Relaxed structures from a DFT study of Tl on Si's site at the quadruple Shockley stacking fault (4,4) on (0001) in SiC (P63mc); 4H polytype

They can include metastable forms, forms that only their symmetry keeps from distorting, and reference structures, such as a clean host or a free molecule. Many lattices were held, and may come from another functional. Learned potentials proposed many of the starting structures, and made any amorphous part.

A periodic cell with the fault and a point defect at one site (144 C, 143 Si and 1 Tl atoms, charge -1), relaxed in r2SCAN:
288
Lattice="9.2277 -5.3276 0 0 10.6552 0 0 0 30.1986" pbc="T T T"
Si 4.614 -2.664 0.009
Si 7.689 -2.664 0.009
Si 0 0 0.008
Si 3.076 0 0.008
Si 6.152 0 0.008
Si 1.538 2.664 0.008
Si 4.614 2.664 0.008
Si 7.69 2.664 0.009
Si 0 5.328 0.009
Si 3.076 5.328 0.008
Si 6.152 5.328 0.009
Si 1.538 7.991 0.009
C 4.614 -2.664 1.898
C 7.69 -2.664 1.898
C 0 0 1.898
C 3.076 0 1.898
C 6.152 0 1.898
C 1.538 2.664 1.898
C 4.614 2.664 1.898
C 7.69 2.664 1.898
C 0 5.328 1.898
C 3.076 5.328 1.898
C 6.152 5.327 1.898
C 1.538 7.991 1.898
Si 6.152 -3.552 2.524
Si 1.538 -0.888 2.524
Si 4.614 -0.888 2.524
Si 7.69 -0.888 2.524
Si 0 1.775 2.524
Si 3.076 1.776 2.524
Si 6.152 1.775 2.524
Si 1.538 4.44 2.524
Si 4.614 4.44 2.524
Si 7.69 4.44 2.524
Si 0 7.103 2.524
Si 3.076 7.104 2.524
C 6.152 -3.552 4.405
C 1.538 -0.888 4.405
C 4.615 -0.888 4.405
C 7.69 -0.888 4.405
C 0 1.775 4.405
C 3.076 1.776 4.405
C 6.152 1.775 4.405
C 1.539 4.44 4.405
C 4.614 4.44 4.405
C 7.69 4.44 4.405
C 0 7.104 4.405
C 3.076 7.104 4.405
Si 7.69 -4.44 5.041
Si 3.076 -1.775 5.038
Si 6.152 -1.776 5.041
Si 1.538 0.888 5.04
Si 4.614 0.888 5.041
Si 7.69 0.888 5.041
Si 0.001 3.551 5.038
Si 3.076 3.552 5.04
Si 6.151 3.551 5.038
Si 1.538 6.216 5.041
Si 4.614 6.216 5.041
Si 0 8.879 5.041
C 7.69 -4.44 6.927
C 3.077 -1.773 6.922
C 6.153 -1.776 6.927
C 1.539 0.888 6.926
C 4.614 0.888 6.926
C 7.691 0.888 6.927
C 0.003 3.551 6.922
C 3.077 3.552 6.926
C 6.15 3.55 6.922
C 1.539 6.216 6.927
C 4.614 6.216 6.927
C 0 8.879 6.927
Si 6.152 -3.552 7.559
Si 1.539 -0.887 7.556
Si 4.614 -0.887 7.556
Si 7.695 -0.89 7.553
Si 0.001 1.776 7.556
Si 3.077 1.776 7.559
Si 6.152 1.776 7.556
Si 1.539 4.439 7.556
Si 4.614 4.439 7.556
Si 7.686 4.437 7.553
Si 0.001 7.104 7.559
Si 3.077 7.109 7.553
C 6.152 -3.552 9.44
C 1.537 -0.886 9.434
C 4.616 -0.886 9.434
C 7.7 -0.894 9.427
C 0.002 1.774 9.434
C 3.077 1.776 9.438
C 6.152 1.774 9.434
C 1.541 4.44 9.434
C 4.613 4.44 9.434
C 7.681 4.434 9.427
C 0.001 7.104 9.44
C 3.076 7.115 9.427
Si 4.615 -2.659 10.071
Si 7.695 -2.666 10.071
Si 3.077 0.001 10.074
Si 6.165 -0.007 10.055
Si 1.54 2.663 10.074
Si 4.614 2.663 10.074
Si 7.686 2.661 10.072
Si 0.005 5.325 10.072
Si 3.077 5.342 10.055
Si 6.148 5.325 10.071
Si 9.216 5.32 10.055
Si 1.538 7.996 10.072
C 6.179 -0.016 11.917
C 9.202 5.312 11.917
C 3.077 5.358 11.916
C 4.617 -2.655 11.954
C 7.697 -2.67 11.954
C 3.077 0.003 11.954
C 1.541 2.662 11.954
C 4.612 2.662 11.954
C 7.684 2.657 11.954
C 0.009 5.325 11.954
C 6.144 5.325 11.954
C 1.536 8 11.954
Si 3.077 -1.767 12.59
Si 6.164 -1.779 12.584
Si 1.504 0.868 12.563
Si 4.649 0.867 12.563
Si 7.698 0.88 12.584
Si 0.009 3.547 12.59
Si 6.145 3.547 12.59
Si 9.217 3.549 12.584
Si 3.077 3.592 12.563
Si 1.542 6.226 12.584
Si 4.611 6.226 12.584
Si 7.683 6.207 12.584
C 1.314 0.758 14.377
C 4.839 0.758 14.377
C 3.077 3.811 14.377
C 3.077 -1.762 14.476
C 6.185 -1.805 14.472
C 7.732 0.874 14.472
C 0.013 3.544 14.476
C 6.14 3.545 14.476
C 9.196 3.522 14.472
C 7.649 6.202 14.472
C 1.53 6.258 14.472
C 4.624 6.258 14.472
Si 6.152 -3.552 15.102
Si 9.19 -3.577 15.092
Si 4.656 -0.909 15.092
Si 7.705 -0.896 15.101
Tl 3.077 1.776 15.11
Si 6.191 1.751 15.092
Si 7.676 4.431 15.101
Si 1.541 4.486 15.092
Si 4.612 4.486 15.092
Si 0.001 7.103 15.102
Si 3.077 7.119 15.101
Si 1.497 9.746 15.092
C 6.152 -3.552 17.005
C 1.534 -0.884 17.001
C 4.619 -0.884 17.001
C 7.694 -0.89 17.002
C 0.002 1.769 17.001
C 6.151 1.769 17.001
C 1.545 4.441 17.001
C 4.608 4.441 17.001
C 7.686 4.437 17.002
C 0.001 7.103 17.005
C 3.077 7.107 17.002
C 3.076 1.776 17.283
Si 3.076 -1.768 17.616
Si 6.154 -1.775 17.624
Si 7.69 0.886 17.624
Si 0.007 3.547 17.616
Si 6.145 3.547 17.616
Si 9.227 3.553 17.624
Si 1.541 6.216 17.624
Si 4.612 6.216 17.624
Si 7.691 6.213 17.624
Si 1.53 0.883 17.677
Si 4.622 0.883 17.677
Si 3.077 3.561 17.677
C 3.076 -1.772 19.516
C 6.157 -1.777 19.521
C 7.693 0.884 19.521
C 0.004 3.549 19.516
C 6.149 3.549 19.516
C 9.224 3.551 19.521
C 1.54 6.219 19.521
C 4.612 6.219 19.521
C 7.687 6.212 19.521
C 1.516 0.875 19.564
C 4.636 0.875 19.565
C 3.076 3.577 19.565
Si 4.615 -2.661 20.139
Si 7.693 -2.667 20.139
Si 7.687 2.661 20.139
Si 0.004 5.326 20.139
Si 6.149 5.326 20.139
Si 1.538 7.995 20.139
Si 3.076 -0.001 20.154
Si 6.163 -0.007 20.161
Si 1.538 2.664 20.154
Si 4.615 2.664 20.154
Si 3.076 5.34 20.161
Si 9.217 5.321 20.161
C 4.614 -2.662 22.035
C 7.692 -2.666 22.035
C 3.076 -0.002 22.046
C 1.537 2.664 22.046
C 4.616 2.664 22.046
C 7.688 2.662 22.035
C 0.002 5.326 22.035
C 6.15 5.326 22.035
C 9.219 5.322 22.05
C 1.538 7.993 22.035
C 6.161 -0.006 22.05
C 3.076 5.337 22.05
Si 6.152 -3.552 22.654
Si 9.226 -3.554 22.661
Si 4.616 -0.889 22.661
Si 7.695 -0.892 22.662
Si 3.076 1.775 22.661
Si 6.153 1.773 22.661
Si 1.539 4.441 22.661
Si 4.613 4.441 22.661
Si 7.684 4.436 22.661
Si 0 7.103 22.654
Si 3.076 7.109 22.662
Si 1.536 9.767 22.661
C 6.152 -3.552 24.546
C 0 7.103 24.546
C 4.615 -0.889 24.551
C 7.693 -0.89 24.551
C -0.001 1.775 24.551
C 3.076 1.775 24.551
C 6.153 1.775 24.551
C 1.538 4.44 24.551
C 4.614 4.44 24.551
C 7.686 4.437 24.551
C 3.076 7.107 24.551
C 1.537 9.767 24.551
Si 3.076 -1.775 25.178
Si 6.153 -1.777 25.175
Si 1.537 0.887 25.176
Si 4.614 0.887 25.176
Si 7.691 0.887 25.175
Si 0.001 3.551 25.178
Si 3.076 3.552 25.177
Si 6.15 3.551 25.178
Si 9.226 3.551 25.175
Si 1.538 6.217 25.175
Si 4.613 6.216 25.175
Si 7.689 6.214 25.175
C 7.689 -4.44 27.069
C 3.076 -1.775 27.071
C 6.152 -1.777 27.069
C 1.538 0.888 27.07
C 4.614 0.888 27.07
C 7.69 0.887 27.069
C 0 3.551 27.071
C 3.076 3.552 27.07
C 6.151 3.551 27.071
C 1.538 6.216 27.069
C 4.614 6.216 27.069
C -0.001 8.879 27.069
Si 6.152 -3.552 27.691
Si 1.537 -0.888 27.691
Si 4.614 -0.888 27.691
Si 7.69 -0.888 27.691
Si 0 1.775 27.691
Si 3.076 1.776 27.691
Si 6.152 1.775 27.691
Si 1.538 4.44 27.691
Si 4.613 4.44 27.691
Si 7.689 4.439 27.691
Si 0 7.103 27.691
Si 3.076 7.104 27.691
C 6.152 -3.552 29.576
C 1.538 -0.888 29.576
C 4.614 -0.888 29.576
C 7.69 -0.888 29.576
C 0 1.776 29.576
C 3.076 1.776 29.576
C 6.152 1.776 29.576
C 1.538 4.44 29.576
C 4.614 4.44 29.576
C 7.689 4.439 29.576
C 0 7.103 29.576
C 3.076 7.103 29.576

A periodic cell with the fault and a point defect at one site (144 C, 143 Si and 1 Tl atoms, charge -1), relaxed in r2SCAN:
288
Lattice="9.2277 -5.3276 0 0 10.6552 0 0 0 30.1986" pbc="T T T"
Si 4.614 -2.664 0.011
Si 7.69 -2.664 0.01
Si 0 0 0.01
Si 3.076 0 0.01
Si 6.152 -0.001 0.011
Si 1.538 2.664 0.01
Si 4.614 2.663 0.011
Si 7.69 2.663 0.011
Si 0 5.327 0.011
Si 3.076 5.327 0.011
Si 6.152 5.327 0.011
Si 1.538 7.991 0.011
C 4.614 -2.664 1.902
C 7.69 -2.664 1.902
C 0 0 1.902
C 3.076 0 1.902
C 6.152 0 1.902
C 1.538 2.664 1.902
C 4.614 2.664 1.902
C 7.69 2.664 1.902
C 0 5.328 1.902
C 3.076 5.328 1.902
C 6.152 5.328 1.902
C 1.538 7.991 1.902
Si 6.152 -3.552 2.525
Si 1.538 -0.888 2.525
Si 4.614 -0.888 2.525
Si 7.69 -0.888 2.526
Si 0 1.776 2.525
Si 3.076 1.776 2.525
Si 6.152 1.776 2.526
Si 1.538 4.44 2.525
Si 4.614 4.44 2.525
Si 7.69 4.44 2.525
Si 0 7.104 2.526
Si 3.076 7.104 2.525
C 6.152 -3.552 4.408
C 1.538 -0.888 4.408
C 4.614 -0.888 4.408
C 7.69 -0.888 4.408
C 0.001 1.775 4.408
C 3.076 1.775 4.408
C 6.152 1.776 4.408
C 1.538 4.439 4.408
C 4.614 4.439 4.408
C 7.69 4.439 4.408
C 0 7.103 4.408
C 3.076 7.103 4.408
Si 7.69 -4.44 5.041
Si 3.076 -1.776 5.041
Si 6.152 -1.776 5.041
Si 1.538 0.888 5.041
Si 4.614 0.887 5.041
Si 7.69 0.888 5.041
Si 0.001 3.551 5.041
Si 3.076 3.551 5.041
Si 6.152 3.552 5.041
Si 1.538 6.215 5.041
Si 4.614 6.215 5.041
Si 0 8.879 5.041
C 7.691 -4.44 6.928
C 3.076 -1.776 6.928
C 6.152 -1.777 6.928
C 1.538 0.887 6.929
C 4.614 0.887 6.928
C 7.69 0.887 6.928
C 0.001 3.551 6.928
C 3.076 3.55 6.928
C 6.152 3.551 6.928
C 1.538 6.214 6.928
C 4.614 6.215 6.928
C 0 8.879 6.928
Si 6.153 -3.553 7.556
Si 1.538 -0.889 7.557
Si 4.614 -0.889 7.557
Si 7.691 -0.889 7.556
Si 0.001 1.775 7.557
Si 3.076 1.775 7.558
Si 6.152 1.775 7.556
Si 1.538 4.438 7.557
Si 4.614 4.439 7.556
Si 7.69 4.439 7.557
Si 0 7.103 7.556
Si 3.076 7.103 7.556
C 1.538 -0.889 9.437
C 4.614 -0.889 9.437
C 7.692 -0.89 9.435
C 0.001 1.774 9.437
C 3.076 1.774 9.438
C 6.151 1.773 9.435
C 1.539 4.438 9.437
C 4.613 4.438 9.435
C 7.69 4.438 9.437
C 0 7.104 9.435
C 3.077 7.104 9.435
C 6.153 7.101 9.435
Si 4.617 -2.666 10.066
Si 7.69 -2.665 10.069
Si 0.001 -0.001 10.071
Si 3.075 -0.001 10.071
Si 6.154 -0.003 10.066
Si 1.539 2.661 10.071
Si 4.614 2.662 10.069
Si 7.688 2.662 10.066
Si 0.001 5.329 10.066
Si 3.076 5.329 10.066
Si 6.15 5.325 10.066
Si 1.538 7.99 10.068
C 4.619 -2.667 11.943
C 7.691 -2.666 11.947
C 6.157 -0.005 11.943
C 4.614 2.662 11.947
C 7.685 2.66 11.943
C 0.001 5.331 11.943
C 3.076 5.331 11.943
C 6.148 5.323 11.943
C 1.538 7.991 11.947
C 3.077 -0.002 11.95
C 1.539 2.663 11.95
C 0 10.654 11.951
Si 3.083 -1.781 12.575
Si 6.155 -1.779 12.583
Si 1.539 0.886 12.597
Si 4.621 0.882 12.575
Si 7.69 0.886 12.579
Si 6.15 3.549 12.583
Si 9.221 3.547 12.575
Si 0.001 3.558 12.575
Si 3.076 3.558 12.575
Si 1.539 6.217 12.583
Si 4.615 6.214 12.58
Si 7.684 6.21 12.575
C 9.227 -1.761 14.443
C 4.63 0.88 14.443
C 9.215 3.54 14.443
C 3.079 3.567 14.443
C 7.675 6.208 14.443
C 3.09 8.868 14.443
C 6.154 -1.778 14.465
C 1.539 0.886 14.484
C 7.69 0.886 14.459
C 6.151 3.549 14.466
C 1.539 6.216 14.466
C 4.614 6.214 14.459
Si 9.194 -3.534 15.08
Si 4.612 -0.888 15.095
Si 7.688 -0.884 15.103
Si 3.111 1.794 15.08
Si 6.158 1.774 15.103
Si 9.225 1.77 15.103
Si 1.539 4.436 15.095
Si 4.617 4.444 15.103
Si 7.692 4.439 15.095
Si 3.08 7.098 15.104
Si 6.147 7.101 15.103
Si 1.539 9.726 15.08
C 9.005 -3.424 16.899
C 3.3 1.904 16.899
C 1.539 9.508 16.899
C 4.606 -0.884 16.99
C 7.664 -0.858 16.997
C 9.215 1.736 16.997
C 6.193 1.783 16.997
C 1.539 4.429 16.99
C 7.699 4.443 16.99
C 4.642 4.469 16.997
C 3.09 7.063 16.997
C 6.112 7.11 16.997
Si 6.143 -1.772 17.615
Si 9.195 -1.754 17.608
Si 4.652 0.904 17.608
Si 7.69 0.887 17.624
Si 9.225 3.509 17.608
Si 3.111 3.574 17.608
Si 6.162 3.556 17.615
Si 1.539 6.203 17.615
Si 4.615 6.214 17.624
Si 7.653 6.232 17.608
Si 3.08 8.837 17.608
Tl 1.539 0.887 17.664
C 7.692 -4.442 19.514
C 3.076 -1.775 19.514
C 6.151 -1.776 19.512
C 4.613 0.886 19.514
C 7.69 0.887 19.52
C 0.002 3.55 19.514
C 3.075 3.55 19.514
C 6.153 3.551 19.512
C 1.538 6.213 19.512
C 4.614 6.215 19.52
C 0.001 8.88 19.514
C 1.539 0.887 19.822
Si 4.613 -2.663 20.138
Si 7.692 -2.666 20.135
Si 6.15 -0.001 20.138
Si 4.612 2.662 20.135
Si 7.692 2.665 20.138
Si 0.002 5.324 20.138
Si 3.076 5.325 20.138
Si 6.155 5.327 20.138
Si 1.539 7.993 20.135
Si 3.087 -0.007 20.194
Si 1.539 2.675 20.194
Si 9.218 5.321 20.194
C 4.618 -2.665 22.036
C 7.692 -2.665 22.034
C 6.155 -0.004 22.037
C 4.613 2.662 22.034
C 7.686 2.663 22.036
C 0.002 5.33 22.037
C 3.075 5.33 22.037
C 6.15 5.324 22.037
C 1.538 7.993 22.034
C 3.101 -0.015 22.082
C 1.539 2.691 22.082
C 9.204 5.313 22.082
Si 4.626 -0.896 22.678
Si 7.693 -0.889 22.655
Si 0 1.775 22.669
Si 3.077 1.776 22.669
Si 6.15 1.773 22.655
Si 4.611 4.438 22.655
Si 7.678 4.432 22.677
Si 1.538 4.453 22.677
Si -0.001 7.106 22.655
Si 3.078 7.106 22.654
Si 6.154 7.1 22.655
Si 1.539 9.766 22.669
C 6.154 -3.554 24.55
C 7.692 -0.889 24.55
C 6.151 1.774 24.55
C 4.612 4.439 24.55
C 0 7.105 24.55
C 3.077 7.105 24.55
C 9.226 -3.551 24.56
C 4.624 -0.894 24.565
C 3.078 1.776 24.56
C 1.538 4.45 24.565
C 7.681 4.434 24.565
C 1.538 9.764 24.56
Si 3.079 -1.777 25.18
Si 6.158 -1.78 25.182
Si 1.539 0.887 25.18
Si 4.616 0.885 25.18
Si 7.69 0.887 25.175
Si 6.147 3.548 25.182
Si 0.002 3.553 25.18
Si 3.075 3.553 25.18
Si 9.225 3.551 25.18
Si 1.538 6.221 25.182
Si 4.614 6.215 25.174
Si 7.689 6.213 25.18
C 3.077 -1.777 27.075
C 6.156 -1.779 27.076
C 1.538 0.887 27.075
C 4.615 0.886 27.075
C 7.69 0.887 27.072
C 6.149 3.549 27.076
C 0.001 3.552 27.075
C 3.076 3.552 27.075
C 1.538 6.219 27.076
C 4.614 6.215 27.072
C 7.689 6.214 27.075
C -0.001 8.878 27.075
Si 1.538 -0.889 27.693
Si 4.616 -0.89 27.693
Si 7.691 -0.888 27.694
Si 0 1.775 27.693
Si 3.077 1.775 27.693
Si 6.152 1.774 27.694
Si 1.538 4.441 27.693
Si 4.613 4.439 27.694
Si 7.688 4.438 27.693
Si 0 7.103 27.694
Si 3.077 7.104 27.694
Si 6.153 7.102 27.694
C 6.152 -3.553 29.581
C 1.538 -0.888 29.581
C 4.615 -0.889 29.581
C 7.69 -0.888 29.581
C 0 1.776 29.58
C 3.076 1.776 29.58
C 6.152 1.775 29.581
C 1.538 4.44 29.581
C 4.614 4.44 29.581
C 7.69 4.439 29.581
C 0 7.103 29.581
C 3.077 7.103 29.581

A periodic cell with the fault and a point defect at one site (144 C, 143 Si and 1 Tl atoms, charge -1), relaxed in r2SCAN:
288
Lattice="9.2277 -5.3276 0 0 10.6552 0 0 0 30.1986" pbc="T T T"
Si 4.614 -2.665 0.006
Si 7.69 -2.665 0.006
Si 0 -0.001 0.006
Si 3.076 -0.001 0.006
Si 6.152 -0.001 0.006
Si 1.538 2.663 0.006
Si 4.614 2.663 0.006
Si 7.69 2.663 0.006
Si 0 5.327 0.006
Si 3.076 5.327 0.006
Si 6.152 5.326 0.006
Si 1.538 7.991 0.006
C 4.614 -2.664 1.893
C 7.69 -2.664 1.894
C 0 -0.001 1.894
C 3.076 -0.001 1.894
C 6.152 -0.001 1.893
C 1.538 2.663 1.894
C 4.614 2.663 1.894
C 7.689 2.663 1.893
C 0 5.327 1.893
C 3.076 5.327 1.893
C 6.152 5.327 1.893
C 1.538 7.991 1.894
Si 1.538 -0.888 2.523
Si 4.614 -0.889 2.522
Si 7.691 -0.888 2.521
Si 0 1.775 2.522
Si 3.076 1.775 2.523
Si 6.152 1.774 2.521
Si 1.538 4.44 2.522
Si 4.613 4.44 2.521
Si 7.689 4.439 2.522
Si -0.001 7.103 2.521
Si 3.077 7.103 2.521
Si 6.152 7.102 2.521
C 1.538 -0.888 4.402
C 4.615 -0.889 4.402
C 7.691 -0.887 4.4
C 0 1.776 4.402
C 3.075 1.776 4.402
C 6.151 1.774 4.4
C 9.226 1.777 4.4
C 1.538 4.441 4.402
C 4.612 4.44 4.4
C 7.688 4.439 4.402
C 3.077 7.104 4.4
C 6.152 7.102 4.4
Si 7.69 -4.44 5.038
Si 3.076 -1.776 5.038
Si 6.156 -1.778 5.035
Si 1.538 0.888 5.041
Si 4.613 0.888 5.039
Si 7.689 0.888 5.039
Si 6.147 3.549 5.034
Si 0 3.552 5.038
Si 3.075 3.552 5.038
Si 1.538 6.22 5.035
Si 4.614 6.215 5.039
Si 0 8.879 5.038
C 3.077 -1.774 6.922
C 6.161 -1.781 6.915
C 1.538 0.888 6.926
C 4.613 0.886 6.922
C 7.689 0.888 6.927
C 6.141 3.546 6.915
C 0.002 3.552 6.922
C 3.073 3.552 6.922
C 9.226 3.554 6.922
C 1.537 6.227 6.915
C 4.613 6.216 6.927
C 7.69 6.214 6.922
Si 4.626 -0.895 7.542
Si 7.676 4.432 7.541
Si 1.537 4.455 7.541
Si 6.155 -3.554 7.557
Si 1.538 -0.887 7.561
Si 7.694 -0.89 7.557
Si 0 1.776 7.561
Si 3.075 1.776 7.561
Si 6.147 1.773 7.557
Si 4.609 4.438 7.557
Si -0.001 7.108 7.557
Si 3.076 7.108 7.557
C 1.537 -0.885 9.44
C 4.64 -0.903 9.402
C 7.698 -0.89 9.439
C 0.002 1.775 9.44
C 3.073 1.775 9.44
C 6.145 1.77 9.439
C 9.225 1.785 9.439
C 4.605 4.438 9.439
C 7.662 4.424 9.402
C 1.537 4.471 9.402
C 3.078 7.112 9.439
C 6.158 7.097 9.439
Si 3.111 -0.02 10.049
Si 1.537 2.706 10.049
Si 9.191 5.307 10.049
Si 4.624 -2.666 10.071
Si 7.696 -2.668 10.076
Si 6.159 -0.008 10.07
Si 4.606 2.66 10.075
Si 7.678 2.661 10.07
Si 0.003 5.339 10.07
Si 3.072 5.339 10.07
Si 6.144 5.32 10.07
Si 1.537 8 10.075
C 3.3 -0.129 11.865
C 1.537 2.923 11.866
C 9.003 5.199 11.865
C 7.699 -2.669 11.961
C 6.192 -0.012 11.959
C 9.218 0.041 11.959
C 7.659 2.636 11.959
C 4.604 2.659 11.961
C 6.111 5.316 11.959
C 3.085 5.369 11.959
C 1.537 8.003 11.961
C 4.644 7.963 11.959
Si 6.163 -1.782 12.584
Si 9.225 -1.731 12.575
Tl 1.538 0.889 12.591
Si 4.653 0.868 12.575
Si 7.689 0.888 12.584
Si 6.14 3.545 12.584
Si 9.19 3.528 12.575
Si 3.078 3.596 12.575
Si 1.538 6.23 12.584
Si 4.614 6.216 12.584
Si 7.65 6.196 12.575
Si 3.113 8.856 12.574
C 7.691 -4.44 14.479
C 3.076 -1.774 14.478
C 6.153 -1.776 14.48
C 4.612 0.888 14.479
C 7.689 0.888 14.48
C 0.001 3.551 14.479
C 3.075 3.551 14.479
C 6.15 3.551 14.48
C 1.538 6.217 14.48
C 4.614 6.216 14.48
C 0 8.881 14.479
C 1.538 0.889 14.764
Si 6.153 -3.554 15.106
Si 4.612 -0.886 15.107
Si 7.692 -0.888 15.106
Si 6.15 1.774 15.106
Si 9.226 1.779 15.106
Si 1.538 4.438 15.107
Si 4.611 4.44 15.106
Si 7.691 4.441 15.107
Si 3.077 7.107 15.106
Si 9.219 -3.547 15.155
Si 3.084 1.781 15.155
Si 1.538 9.758 15.155
C 9.203 -3.538 17.049
C 4.611 -0.886 17.011
C 7.687 -0.886 17.008
C 3.1 1.79 17.048
C 6.155 1.777 17.007
C 9.227 1.773 17.007
C 1.538 4.436 17.012
C 4.616 4.442 17.008
C 7.693 4.441 17.011
C 3.077 7.1 17.008
C 6.148 7.104 17.008
C 1.538 9.74 17.048
Si 6.15 -1.775 17.626
Si 9.222 -1.771 17.641
Si 1.538 0.888 17.621
Si 4.621 0.89 17.641
Si 7.69 0.888 17.626
Si 9.226 3.544 17.641
Si 3.082 3.557 17.641
Si 6.154 3.553 17.626
Si 1.538 6.214 17.626
Si 4.614 6.216 17.626
Si 7.682 6.218 17.641
Si 3.077 8.872 17.641
C 3.081 -1.779 19.53
C 6.153 -1.777 19.521
C 1.538 0.888 19.522
C 4.619 0.885 19.531
C 7.69 0.888 19.521
C 9.223 3.548 19.53
C 0 3.558 19.531
C 3.076 3.558 19.531
C 6.15 3.551 19.521
C 1.538 6.217 19.521
C 4.614 6.215 19.521
C 7.684 6.212 19.531
Si 4.617 -2.665 20.146
Si 7.69 -2.664 20.145
Si 0 -0.001 20.144
Si 3.076 -0.001 20.144
Si 6.154 -0.002 20.146
Si 1.538 2.664 20.144
Si 4.613 2.663 20.145
Si 7.687 2.662 20.146
Si 0 5.331 20.146
Si 3.075 5.331 20.146
Si 6.149 5.325 20.146
Si 1.538 7.992 20.145
C 4.616 -2.666 22.036
C 7.69 -2.665 22.036
C 0 -0.001 22.036
C 3.076 -0.001 22.036
C 6.154 -0.002 22.036
C 1.538 2.663 22.036
C 4.614 2.663 22.036
C 7.688 2.662 22.036
C 0 5.329 22.037
C 3.076 5.329 22.037
C 6.15 5.326 22.037
C 1.538 7.991 22.036
Si 1.538 -0.888 22.657
Si 4.615 -0.889 22.656
Si 7.691 -0.889 22.658
Si 0.001 1.775 22.657
Si 3.076 1.775 22.657
Si 6.151 1.774 22.657
Si 1.538 4.44 22.656
Si 4.613 4.439 22.657
Si 7.689 4.439 22.656
Si 0 7.104 22.658
Si 3.077 7.104 22.657
Si 6.153 7.102 22.657
C 1.538 -0.889 24.545
C 4.614 -0.889 24.545
C 7.691 -0.889 24.546
C 0 1.775 24.545
C 3.076 1.775 24.545
C 6.152 1.774 24.545
C 1.538 4.439 24.545
C 4.614 4.439 24.545
C 7.69 4.438 24.545
C 0 7.103 24.545
C 3.076 7.103 24.545
C 6.152 7.102 24.545
Si 7.69 -4.441 25.173
Si 3.076 -1.777 25.173
Si 6.152 -1.777 25.173
Si 1.538 0.887 25.173
Si 4.614 0.887 25.173
Si 7.69 0.887 25.173
Si 0.001 3.551 25.173
Si 3.076 3.551 25.173
Si 6.152 3.551 25.173
Si 1.538 6.215 25.173
Si 4.614 6.215 25.173
Si 0 8.879 25.173
C 7.69 -4.441 27.065
C 3.076 -1.777 27.065
C 6.152 -1.777 27.065
C 1.538 0.887 27.065
C 4.614 0.887 27.065
C 7.69 0.887 27.065
C 0 3.55 27.065
C 3.076 3.55 27.065
C 6.152 3.551 27.065
C 1.538 6.214 27.065
C 4.614 6.214 27.065
C 0 8.878 27.065
Si 1.538 -0.889 27.689
Si 4.614 -0.889 27.688
Si 7.69 -0.889 27.688
Si 0 1.775 27.689
Si 3.076 1.775 27.689
Si 6.152 1.775 27.688
Si 1.538 4.438 27.688
Si 4.614 4.438 27.688
Si 7.69 4.438 27.688
Si 0 7.102 27.688
Si 3.076 7.102 27.688
Si 6.152 7.102 27.688
C 6.152 -3.553 29.572
C 1.538 -0.889 29.572
C 4.614 -0.889 29.572
C 7.69 -0.889 29.572
C 0 1.775 29.572
C 3.076 1.775 29.572
C 6.152 1.775 29.572
C 1.538 4.439 29.572
C 4.614 4.439 29.572
C 7.69 4.439 29.572
C 0 7.103 29.572
C 3.076 7.103 29.572
